Relaxed structures from a DFT study of Si on As's site at the As core of the 90° Shockley partial in GaAs (F-43m)

They can include metastable forms and reference structures, such as a clean host or a free molecule. Learned potentials proposed many of the starting structures, and made any amorphous part.

The defect in the dipole's cell (As287Ga288Si, charge -2, net moment 1 μB), relaxed in r2SCAN:
576
Lattice="19.6274 -19.6999 0.0151 21.968 19.6999 -0.0305 0 0 16.0337" pbc="T T T"
As 20.435 -16.827 0.025
Ga 22.722 -15.997 0.019
As 15.676 -13.537 0.018
As 22.625 -13.539 0.012
Ga 17.995 -12.715 0.017
As 10.981 -10.25 0.024
As 17.967 -10.252 0.011
Ga 20.286 -9.435 0.007
As 20.322 -6.976 0.005
Ga 22.641 -6.152 -0.001
Ga 29.513 -6.184 0.01
Ga 8.596 -6.115 0.02
Ga 15.701 -6.139 0.001
As 36.22 -3.781 -0.007
As 8.504 -3.658 0.021
As 22.763 -3.692 -0.006
As 29.597 -3.739 -0.001
Ga 3.813 -2.868 0.025
Ga 18.188 -2.867 -0.002
As 18.53 -0.422 -0.002
As 35.438 2.809 0.012
As 21.143 2.872 -0.008
Ga 23.478 3.705 -0.012
Ga 37.742 3.698 0
Ga 16.643 3.755 -0.004
As 30.603 6.108 0.021
As 16.712 6.189 0
As 23.585 6.162 -0.006
Ga 19.005 6.997 -0.005
Ga 25.919 6.973 -0.002
Ga 32.94 6.957 0.002
As 19.022 9.442 0.001
As 25.949 9.435 -0.002
Ga 14.431 10.217 0.018
Ga 21.321 10.265 -0.005
Ga 28.275 10.261 0.008
As 21.281 12.718 -0.003
As 28.247 12.726 -0.004
Ga 16.683 13.483 -0.009
Ga 23.584 13.541 -0.006
As 23.478 15.995 -0.008
Ga 18.844 16.801 -0.011
As 3.47 -0.416 0.097
Ga 1.135 0.415 0.053
Ga 7.912 0.398 0.061
Ga 30.613 3.617 0.057
As 14.402 12.65 0.057
Ga 31.897 -2.909 0.181
Ga 13.888 0.621 0.269
Si 32.476 -0.623 0.709
Ga 11.645 0.611 1.303
As 34.686 -0.606 1.764
Ga 12.178 -6.049 1.946
As 12.241 -3.566 1.854
As 28.773 -0.469 1.928
Ga 24.329 0.422 1.922
As 10.971 2.932 1.895
Ga 8.704 7.013 1.944
As 16.977 -16.824 2.025
Ga 19.278 -15.992 2.027
As 19.167 -13.537 2.018
As 26.046 -13.506 1.99
Ga 14.465 -12.75 2.021
Ga 21.471 -12.718 2.013
As 14.464 -10.264 2.013
As 21.437 -10.262 2.008
As 28.306 -10.258 1.985
Ga 30.616 -9.502 1.995
Ga 9.818 -9.388 2.032
Ga 16.797 -9.435 2.017
Ga 23.739 -9.433 2.005
As 30.607 -7.081 1.999
As 16.838 -6.965 2.02
As 23.768 -6.982 2.001
As 9.829 -6.895 2.02
Ga 19.175 -6.153 2.01
Ga 26.074 -6.171 1.992
As 5.028 -3.671 2.036
As 19.303 -3.692 2.013
As 26.169 -3.717 1.985
Ga 35.095 -3.012 2.015
Ga 21.641 -2.858 1.995
Ga 28.476 -2.923 1.98
Ga 14.683 -2.807 1.979
As 21.969 -0.41 1.979
Ga 17.5 0.413 2.029
Ga 39.266 0.418 1.998
As 4.24 2.871 2.008
As 17.718 2.871 2.001
As 24.642 2.871 1.98
Ga 34.132 3.555 2.008
Ga 20.022 3.701 2
Ga 27.022 3.66 1.985
Ga 6.493 3.753 1.964
Ga 13.214 3.823 1.967
As 27.093 6.135 1.995
As 34.099 6.067 1.997
As 13.272 6.24 1.998
As 20.129 6.157 2.001
Ga 29.442 6.945 2.032
Ga 15.576 6.99 2.005
Ga 22.44 6.986 2
As 15.581 9.423 2.019
As 22.473 9.444 2.002
As 29.463 9.434 2.012
Ga 17.869 10.25 2.007
Ga 24.789 10.269 2.002
As 17.826 12.695 2.009
As 24.762 12.73 2.001
Ga 20.112 13.528 2.002
Ga 27.08 13.568 2.006
As 20 15.978 1.996
Ga 22.28 16.815 1.992
As 21.962 19.272 2.002
Ga 32.891 -6.29 2.106
Ga 7.348 -2.792 2.07
As 15.211 -0.397 2.059
Ga 4.662 0.423 2.081
As 31.695 2.76 2.114
As 32.846 -3.875 2.196
As 7.043 -0.338 2.211
Ga 31.072 0.327 2.344
As 11.757 -0.36 3.633
Ga 11.192 -2.748 3.915
As 38.074 -0.43 3.947
Ga 27.646 0.392 3.891
Ga 35.674 0.38 3.889
Ga 9.86 3.803 3.925
As 9.847 6.233 3.94
As 20.437 -16.828 4.029
Ga 22.727 -15.998 4.028
As 15.67 -13.551 4.021
As 22.616 -13.547 4.018
Ga 17.991 -12.725 4.02
Ga 24.907 -12.723 4.008
As 10.981 -10.263 4.029
As 17.967 -10.263 4.016
As 24.863 -10.277 4.006
Ga 27.159 -9.477 3.994
Ga 13.303 -9.389 4.008
Ga 20.285 -9.444 4.012
As 20.324 -6.986 4.009
As 27.156 -7.045 3.998
As 13.323 -6.898 3.985
Ga 29.466 -6.327 3.999
Ga 22.637 -6.155 4.002
Ga 15.679 -6.109 4.022
Ga 8.675 -6.002 4.031
As 29.455 -3.916 3.978
As 36.221 -3.759 4.043
As 22.756 -3.7 3.995
As 15.777 -3.642 4.03
As 8.702 -3.494 4.036
Ga 3.783 -2.878 4.027
Ga 25.072 -2.877 3.984
Ga 18.16 -2.848 4.015
As 3.446 -0.423 4.027
As 25.339 -0.425 3.966
Ga 1.123 0.415 4.013
Ga 14.055 0.398 4.046
Ga 20.872 0.42 4.018
As 28.153 2.822 4.013
As 35.406 2.839 3.995
As 14.286 2.872 3.955
As 21.158 2.872 3.999
As 7.576 2.998 3.993
Ga 16.582 3.687 3.999
Ga 23.494 3.699 3.99
Ga 37.737 3.685 3.988
As 16.682 6.142 4.009
As 23.6 6.162 3.997
Ga 32.942 6.939 4.009
Ga 12.138 7.02 3.999
Ga 18.981 6.968 4.004
Ga 25.934 6.982 3.997
As 12.129 9.444 4.004
As 19.009 9.42 4.008
As 25.973 9.454 4.001
Ga 14.44 10.199 4.033
Ga 21.308 10.253 4.006
Ga 28.304 10.3 4.01
As 21.269 12.707 4.006
As 28.308 12.785 4.003
Ga 16.681 13.497 4.023
Ga 23.57 13.532 4.002
As 23.455 15.986 3.997
Ga 18.838 16.819 3.995
As 18.522 -0.405 4.073
Ga 30.579 3.611 4.103
As 30.595 6.102 4.063
As 14.419 12.621 4.07
Ga 31.674 -3.042 4.197
Ga 8.077 0.61 4.295
As 31.129 -0.637 4.665
Ga 10.314 0.602 5.33
As 28.853 -0.632 5.746
As 10.944 2.926 5.907
As 16.952 -16.83 6.028
Ga 19.261 -16.004 6.03
As 19.156 -13.545 6.028
As 26.043 -13.505 6.026
Ga 14.502 -12.711 6.026
Ga 21.463 -12.728 6.024
As 21.427 -10.271 6.019
As 28.307 -10.262 5.998
As 14.482 -10.239 6.01
Ga 30.609 -9.479 6.023
Ga 9.82 -9.396 6.034
Ga 16.812 -9.428 6.018
Ga 23.728 -9.446 6.009
As 30.598 -7.055 6.028
As 16.852 -6.966 6.011
As 23.749 -6.997 6.009
As 9.829 -6.903 6.032
Ga 19.185 -6.154 6.012
Ga 26.055 -6.205 6.003
Ga 12.175 -6.052 6.01
As 26.118 -3.76 5.998
As 5.001 -3.7 6.021
As 19.314 -3.698 6.006
As 12.229 -3.564 6.007
Ga 28.42 -3.035 5.966
Ga 21.651 -2.866 6.004
Ga 35.054 -2.919 6.029
Ga 7.307 -2.811 6.018
As 34.75 -0.461 5.965
As 21.983 -0.419 6.013
Ga 24.303 0.432 5.992
Ga 39.236 0.41 5.96
As 4.234 2.875 6.02
As 17.697 2.866 6.008
As 24.625 2.878 6.003
Ga 13.234 3.718 5.969
Ga 20.016 3.688 6.001
Ga 26.988 3.689 5.992
Ga 34.231 3.669 6.038
Ga 6.497 3.755 6.022
As 20.125 6.148 6.006
As 34.151 6.141 6.013
As 13.259 6.166 5.988
As 27.082 6.155 6.01
Ga 8.708 7.002 5.961
Ga 15.556 6.965 6.015
Ga 22.438 6.975 6.001
Ga 29.428 6.97 6.044
As 15.574 9.405 6.036
As 22.47 9.433 6.006
As 29.458 9.45 6.023
Ga 17.865 10.235 6.013
Ga 24.786 10.255 6.005
As 17.83 12.681 6.018
As 24.752 12.714 6.002
Ga 20.11 13.535 6.008
Ga 27.067 13.546 6
As 20.001 15.989 6.002
Ga 22.282 16.825 6.001
As 21.972 19.284 5.985
Ga 32.894 -6.279 6.078
As 32.846 -3.857 6.146
Ga 14.64 -2.779 6.057
As 6.755 -0.401 6.098
Ga 4.474 0.411 6.062
Ga 17.325 0.421 6.069
As 31.897 2.823 6.116
As 14.931 -0.329 6.197
Ga 32.459 0.416 6.393
As 10.203 -0.386 7.638
Ga 10.815 -2.774 7.915
As 25.503 -0.424 7.932
Ga 27.907 0.402 7.881
Ga 9.874 3.774 7.926
As 20.428 -16.829 8.036
Ga 22.717 -16.001 8.033
As 15.675 -13.54 8.035
As 22.619 -13.544 8.027
Ga 17.993 -12.717 8.035
Ga 24.9 -12.685 8.018
As 10.981 -10.258 8.042
As 17.966 -10.254 8.028
As 24.87 -10.244 8.015
Ga 13.313 -9.42 8.019
Ga 20.285 -9.437 8.024
Ga 27.174 -9.447 8.002
As 20.321 -6.977 8.022
As 27.184 -7.007 8.01
As 13.354 -6.944 7.993
Ga 22.639 -6.154 8.017
Ga 29.485 -6.221 8.027
Ga 8.596 -6.116 8.037
Ga 15.701 -6.14 8.018
As 29.519 -3.783 8.011
As 36.204 -3.761 8.024
As 8.505 -3.659 8.038
As 15.83 -3.683 8.012
As 22.761 -3.694 8.013
Ga 3.81 -2.866 8.037
Ga 18.19 -2.868 8.015
Ga 25.084 -2.866 8.003
As 18.533 -0.424 8.015
As 38.199 -0.433 7.993
Ga 35.866 0.348 7.992
Ga 1.114 0.411 8.048
Ga 20.854 0.421 7.998
As 28.193 2.847 7.973
As 35.436 2.812 8.028
As 7.631 2.88 8.002
As 21.144 2.87 8.009
As 14.362 3.002 8.006
Ga 23.479 3.703 8.005
Ga 37.741 3.695 8.017
Ga 16.644 3.753 8.014
As 30.604 6.098 8.041
As 9.842 6.207 7.96
As 16.713 6.188 8.019
As 23.586 6.16 8.011
Ga 32.944 6.945 8.023
Ga 12.14 6.987 7.989
Ga 19.006 6.996 8.012
Ga 25.918 6.971 8.015
As 12.133 9.416 7.999
As 19.023 9.442 8.018
As 25.95 9.434 8.015
Ga 14.428 10.221 8.038
Ga 21.321 10.267 8.01
Ga 28.275 10.261 8.027
As 21.28 12.72 8.01
As 28.247 12.726 8.013
Ga 16.674 13.499 8.014
Ga 23.582 13.543 8.008
As 23.475 15.997 8.002
Ga 18.832 16.808 8.007
As 3.456 -0.416 8.102
Ga 7.913 0.398 8.077
Ga 30.604 3.605 8.084
As 14.396 12.656 8.077
Ga 31.807 -3.005 8.178
Ga 13.888 0.621 8.286
As 32.288 -0.655 8.576
Ga 11.645 0.611 9.32
As 12.241 -3.567 9.87
As 34.687 -0.521 9.931
Ga 24.332 0.421 9.945
As 10.971 2.933 9.912
As 16.976 -16.825 10.042
Ga 19.276 -15.994 10.042
As 19.167 -13.538 10.035
As 26.047 -13.506 10.006
Ga 14.467 -12.753 10.042
Ga 21.471 -12.719 10.03
As 14.465 -10.266 10.031
As 21.436 -10.263 10.026
As 28.308 -10.255 10.002
Ga 30.619 -9.496 10.014
Ga 9.819 -9.391 10.048
Ga 16.798 -9.436 10.035
Ga 23.738 -9.435 10.023
As 30.61 -7.073 10.017
As 16.838 -6.966 10.037
As 23.764 -6.984 10.02
As 9.829 -6.897 10.036
Ga 19.175 -6.153 10.028
Ga 26.07 -6.176 10.014
Ga 12.178 -6.05 9.962
As 5.027 -3.669 10.049
As 19.305 -3.692 10.032
As 26.159 -3.722 10.011
Ga 21.643 -2.859 10.015
Ga 28.466 -2.935 10.018
Ga 35.104 -2.92 10.042
Ga 14.684 -2.808 9.995
As 28.758 -0.479 9.965
As 21.971 -0.41 9.998
Ga 17.5 0.412 10.045
Ga 39.279 0.416 10.008
As 4.238 2.871 10.022
As 17.718 2.87 10.018
As 24.642 2.869 9.998
Ga 34.168 3.543 10.043
Ga 20.022 3.7 10.016
Ga 27.022 3.659 10.007
Ga 6.491 3.754 9.98
Ga 13.213 3.824 9.984
As 27.093 6.133 10.012
As 34.103 6.058 10.021
As 13.272 6.241 10.015
As 20.13 6.156 10.016
Ga 8.705 7.015 9.961
Ga 15.576 6.992 10.022
Ga 22.439 6.987 10.016
As 15.581 9.425 10.035
As 22.473 9.445 10.017
As 29.464 9.431 10.029
Ga 17.869 10.253 10.021
Ga 24.789 10.27 10.018
As 17.827 12.698 10.021
As 24.762 12.731 10.015
Ga 20.112 13.53 10.015
Ga 27.079 13.57 10.021
As 20.002 15.979 10.007
Ga 22.281 16.815 10.004
As 21.972 19.272 10.009
Ga 32.889 -6.253 10.119
Ga 7.346 -2.791 10.085
As 15.21 -0.398 10.075
Ga 4.655 0.423 10.088
As 31.716 2.746 10.131
Ga 29.444 6.941 10.051
As 32.855 -3.827 10.206
As 7.038 -0.337 10.223
Ga 31.037 0.35 10.394
As 11.756 -0.36 11.649
Ga 11.191 -2.748 11.931
Ga 27.645 0.394 11.928
Ga 35.824 0.389 11.923
Ga 9.859 3.804 11.942
As 20.437 -16.827 12.045
Ga 22.727 -15.998 12.044
As 15.681 -13.543 12.041
As 22.618 -13.546 12.035
Ga 17.998 -12.719 12.038
Ga 24.909 -12.721 12.025
As 10.982 -10.264 12.046
As 17.971 -10.258 12.034
As 24.866 -10.275 12.024
Ga 27.162 -9.472 12.011
Ga 13.303 -9.39 12.026
Ga 20.289 -9.441 12.03
As 20.326 -6.983 12.027
As 27.162 -7.04 12.017
As 13.322 -6.898 12.002
Ga 29.473 -6.318 12.02
Ga 22.639 -6.153 12.023
Ga 15.679 -6.109 12.039
Ga 8.674 -6.001 12.047
As 29.474 -3.906 12.006
As 36.235 -3.752 12.042
As 22.758 -3.699 12.018
As 15.776 -3.642 12.046
Ga 3.784 -2.878 12.041
Ga 25.076 -2.878 12.013
Ga 18.159 -2.848 12.032
As 3.453 -0.422 12.04
As 25.341 -0.424 11.992
As 38.186 -0.429 12.006
Ga 1.134 0.417 12.024
Ga 20.869 0.421 12.034
As 28.158 2.822 12.033
As 35.435 2.839 12.038
As 14.286 2.872 11.971
As 21.157 2.872 12.016
As 7.575 2.999 12.009
Ga 16.582 3.687 12.015
Ga 23.493 3.7 12.007
Ga 37.749 3.695 12.013
As 16.682 6.142 12.024
As 9.848 6.235 11.957
As 23.599 6.163 12.013
Ga 32.944 6.938 12.028
Ga 12.139 7.024 12.016
Ga 18.982 6.967 12.019
Ga 25.933 6.984 12.014
As 12.131 9.448 12.021
As 19.009 9.419 12.021
As 25.972 9.456 12.016
Ga 14.439 10.212 12.044
Ga 21.308 10.253 12.021
Ga 28.303 10.301 12.025
As 21.27 12.707 12.019
As 28.307 12.786 12.018
Ga 16.686 13.507 12.033
Ga 23.571 13.532 12.017
As 23.457 15.986 12.011
Ga 18.859 16.818 12.015
As 8.7 -3.493 12.051
As 18.52 -0.405 12.089
Ga 14.054 0.398 12.062
Ga 30.593 3.597 12.129
As 30.599 6.092 12.077
As 14.421 12.637 12.077
Ga 31.694 -3.023 12.228
Ga 8.074 0.61 12.31
As 31.21 -0.614 12.745
Ga 10.312 0.602 13.345
As 28.889 -0.62 13.764
As 34.802 -0.464 13.943
As 10.943 2.925 13.923
As 19.163 -13.54 14.046
As 26.045 -13.503 14.043
Ga 14.504 -12.707 14.042
Ga 21.469 -12.723 14.041
As 21.432 -10.266 14.036
As 28.31 -10.257 14.015
As 14.484 -10.235 14.027
Ga 30.612 -9.472 14.041
Ga 9.819 -9.394 14.048
Ga 16.813 -9.425 14.035
Ga 23.734 -9.441 14.026
As 16.852 -6.964 14.028
As 23.758 -6.991 14.027
As 30.608 -7.048 14.046
As 9.828 -6.9 14.048
Ga 19.185 -6.152 14.03
Ga 26.065 -6.196 14.024
Ga 12.174 -6.051 14.026
As 26.142 -3.751 14.02
As 5 -3.699 14.038
As 19.313 -3.697 14.024
As 12.228 -3.563 14.023
Ga 28.45 -3.02 14
Ga 21.649 -2.864 14.023
Ga 35.078 -2.919 14.03
Ga 7.306 -2.811 14.035
As 21.978 -0.417 14.03
Ga 24.296 0.435 14.011
Ga 39.319 0.419 13.996
As 4.233 2.876 14.037
As 17.697 2.867 14.025
As 24.624 2.881 14.019
Ga 13.233 3.717 13.985
Ga 20.015 3.689 14.017
Ga 26.989 3.692 14.011
Ga 6.497 3.756 14.039
As 20.124 6.149 14.022
As 34.154 6.148 14.034
As 13.259 6.166 14.004
As 27.082 6.157 14.025
Ga 8.709 7.005 13.978
Ga 15.556 6.968 14.029
Ga 22.438 6.976 14.018
As 15.573 9.408 14.046
As 22.47 9.434 14.022
As 29.458 9.45 14.036
Ga 17.867 10.233 14.026
Ga 24.786 10.256 14.021
As 17.835 12.676 14.026
As 24.751 12.715 14.019
Ga 20.116 13.529 14.026
Ga 27.066 13.547 14.017
As 20.013 15.981 14.022
Ga 22.293 16.822 14.021
As 22.029 19.284 14.019
As 16.966 -16.827 14.053
Ga 19.27 -15.998 14.051
Ga 32.904 -6.269 14.093
Ga 14.639 -2.779 14.073
As 6.754 -0.401 14.115
Ga 4.473 0.412 14.081
Ga 17.323 0.422 14.086
As 31.91 2.813 14.135
Ga 34.236 3.677 14.055
Ga 29.429 6.969 14.056
As 32.868 -3.851 14.172
As 14.93 -0.329 14.213
Ga 32.547 0.42 14.547
As 10.202 -0.386 15.654
Ga 10.814 -2.773 15.932
As 25.5 -0.421 15.944
Ga 27.905 0.408 15.889
Ga 35.924 0.355 15.928
Ga 9.873 3.773 15.943
Ga 24.906 -12.678 16.035
As 24.88 -10.235 16.032
Ga 13.313 -9.416 16.035
Ga 27.184 -9.431 16.019
As 27.207 -6.987 16.027
As 13.353 -6.941 16.01
As 15.829 -3.682 16.029
Ga 25.086 -2.862 16.016
As 38.24 -0.436 16.002
Ga 20.851 0.423 16.015
As 7.631 2.879 16.019
As 28.197 2.853 15.986
As 14.361 3.002 16.022
As 9.842 6.206 15.977
Ga 12.14 6.986 16.006
As 12.134 9.414 16.015
